Relaxed surfaces of CaCu4Cd2 (I4/mmm)

Miller indices refer to the conventional cell with roughly a = 6.8 Å, c = 5.4 Å. A slab's termination, or an adsorbate's site, needn't be the most stable one. Unless it was free, the lattice is the bulk crystal's, which may come from another functional.

A (112) slab (5 Ca, 10 Cd and 20 Cu atoms), relaxed in r2SCAN:
35
Lattice="5.408 0 0 0 9.3636 0 0 0 26.1064" pbc="T T F"
Cu 5.06 0 7.899
Cd 4.027 2.416 8.215
Cd 4.027 6.947 8.215
Ca 1.206 4.682 8.422
Cu 1.165 1.721 8.64
Cu 1.165 7.642 8.64
Cu 2.8 0 9.01
Cu 3.806 4.682 9.862
Cd 2.737 2.284 10.698
Cu 5.394 3.017 10.682
Cu 5.394 6.346 10.682
Cd 2.737 7.08 10.698
Ca 5.323 0 10.787
Cu 1.534 4.682 11.49
Cu 2.494 0 12.319
Cu 4.053 1.711 13.053
Cd 1.349 2.417 13.053
Ca 4.053 4.682 13.053
Cd 1.349 6.946 13.053
Cu 4.053 7.652 13.053
Cu 0.204 0 13.788
Cu 1.164 4.682 14.617
Ca 2.783 0 15.319
Cd 5.369 2.284 15.408
Cu 2.713 3.017 15.424
Cu 2.713 6.346 15.424
Cd 5.369 7.08 15.408
Cu 4.3 4.682 16.244
Cu 5.306 0 17.097
Cu 1.533 1.721 17.467
Cu 1.533 7.642 17.467
Ca 1.492 4.682 17.684
Cd 4.079 2.416 17.892
Cd 4.079 6.947 17.892
Cu 3.046 0 18.207

A (101) slab (8 Ca, 16 Cd and 32 Cu atoms), relaxed in r2SCAN:
56
Lattice="5.408 0 0 2.6981 10.4711 0 0 0 31.7848" pbc="T T F"
Ca 5.301 0.096 7.847
Cd 5.529 8.454 8.44
Cd 1.436 3.026 8.494
Cu 2.606 0.736 8.963
Cu 4.026 2.741 9.01
Cu 6.31 6.008 9.006
Cu 2.642 7.682 8.989
Cu 2.849 4.88 9.933
Cu 4.309 6.724 10.419
Cu 5.462 1.503 10.517
Cd 4.01 9.436 10.585
Cu 6.686 10.065 10.583
Cd 5.539 4.209 10.688
Ca 6.855 7.304 11.714
Ca 2.664 2.209 11.754
Cd 3.948 5.187 12.683
Cd 2.824 10.445 12.843
Cu 4.051 7.948 12.916
Cu 5.516 9.867 12.902
Cu 5.29 2.756 12.99
Cu 6.625 4.749 13.248
Cu 5.487 6.788 14.459
Cu 6.843 8.792 14.621
Cu 1.267 1.713 14.68
Cu 2.778 3.594 14.663
Cd 3.974 1.085 14.778
Cd 2.794 6.372 14.857
Ca 4.09 9.412 15.807
Ca 5.348 4.215 15.978
Cd 6.644 7.255 16.927
Cd 2.766 2.071 17.007
Cu 5.473 1.443 17.105
Cu 6.659 10.033 17.122
Cu 2.595 4.835 17.164
Cu 3.95 6.839 17.326
Cu 2.812 8.878 18.537
Cu 1.449 0.4 18.795
Cd 1.205 3.182 18.942
Cu 3.921 3.76 18.883
Cu 5.386 5.679 18.869
Cd 5.489 8.44 19.101
Ca 4.075 0.947 20.03
Ca 2.583 6.323 20.071
Cd 3.898 9.418 21.097
Cu 2.751 3.562 21.202
Cd 5.427 4.192 21.199
Cu 1.277 1.653 21.268
Cu 5.129 6.904 21.366
Cu 6.588 8.748 21.852
Cu 2.713 0.415 22.775
Cu 4.133 2.421 22.822
Cu 6.796 5.945 22.795
Cu 3.127 7.62 22.778
Cd 5.303 0.13 23.29
Cd 3.909 5.174 23.344
Ca 1.438 3.06 23.938

A (001) slab (8 Ca, 16 Cd and 32 Cu atoms), relaxed in r2SCAN:
56
Lattice="6.621 0 0 0 13.2421 0 0 0 25.848" pbc="T T F"
Cd 3.311 0.036 7.59
Cd 0 9.955 7.592
Ca 3.311 3.371 8.907
Ca 3.311 9.986 9.025
Cu 1.2 12.039 8.962
Cu 5.421 12.039 8.962
Cu 1.228 1.145 9.175
Cu 5.393 1.145 9.175
Cu 1.173 5.547 9.231
Cu 5.448 5.547 9.231
Cu 1.166 7.961 9.152
Cu 5.455 7.961 9.152
Cd 0 3.321 9.852
Cd 3.311 6.74 9.885
Cd 0 10.076 10.39
Cd 3.311 13.124 10.374
Cu 2.099 2.102 11.424
Cu 4.522 2.102 11.424
Cu 2.084 4.543 11.458
Cu 4.537 4.543 11.458
Cu 2.094 8.751 11.549
Cu 4.527 8.751 11.549
Ca 0 6.693 11.678
Ca 0 0.006 11.765
Cu 2.097 11.161 11.792
Cu 4.525 11.161 11.792
Cd 0 3.227 12.723
Cd 3.311 6.629 12.717
Cd 3.311 0.084 13.125
Cd 0 9.923 13.131
Ca 3.311 3.305 14.083
Cu 1.214 5.392 14.056
Cu 5.407 5.392 14.056
Ca 3.311 9.86 14.169
Cu 1.217 7.801 14.299
Cu 5.404 7.801 14.299
Cu 1.212 1.208 14.424
Cu 5.409 1.208 14.424
Cu 1.227 12.009 14.39
Cu 5.394 12.009 14.39
Cd 0 3.428 15.474
Cd 3.311 6.476 15.458
Cd 0 9.812 15.963
Cd 3.311 13.232 15.996
Cu 2.137 11.005 16.617
Cu 4.484 11.005 16.617
Cu 2.082 2.165 16.673
Cu 4.539 2.165 16.673
Cu 2.144 8.591 16.696
Cu 4.477 8.591 16.696
Ca 0 6.566 16.823
Cu 2.11 4.513 16.886
Cu 4.511 4.513 16.886
Ca 0 13.181 16.941
Cd 0 3.274 18.258
Cd 3.311 6.597 18.256

A (103) slab (6 Ca, 12 Cd and 24 Cu atoms), relaxed in r2SCAN with the first 17 atoms held:
42
Lattice="6.621 0 0 -3.3105 10.2939 0 0 0 25.3497" pbc="T T F"
Cu 2.101 2.027 10.875
Cu 4.52 2.027 10.875
Cd 3.311 6.744 10.992
Ca 0 0 11.428
Cd 0 3.55 11.863
Cu -1.21 8.267 11.98
Cu 1.21 8.267 11.98
Cu -1.21 5.933 12.616
Cu 1.21 5.933 12.616
Cd 3.311 0.356 12.733
Ca 3.311 3.906 13.169
Cd 3.311 7.456 13.604
Cu 1.21 1.879 13.721
Cu 5.411 1.879 13.721
Cu -2.101 9.839 14.357
Cu 2.101 9.839 14.357
Cd 0 4.262 14.475
Cd 0 9.525 7.401
Ca 3.311 2.682 8.148
Cd 3.311 6.071 8.318
Cu 1.212 0.584 8.748
Cu 5.409 0.584 8.748
Cd 0 2.93 9.071
Cu -2.121 8.495 9.19
Cu 2.121 8.495 9.19
Ca 0 6.413 9.75
Cd 0 9.886 10.134
Cu 2.092 4.387 10.312
Cu 4.529 4.387 10.312
Ca 0 7.742 14.715
Cu 2.108 5.762 15.435
Cu 4.513 5.762 15.435
Cd 3.311 1.123 15.543
Cu 2.094 3.401 15.868
Cu 4.527 3.401 15.868
Cd 3.311 8.115 16.362
Ca 0 1.312 16.52
Cu -1.175 9.436 16.767
Cu 1.175 9.436 16.767
Cd 0 4.722 17.219
Cu -1.174 7.081 17.347
Cu 1.174 7.081 17.347
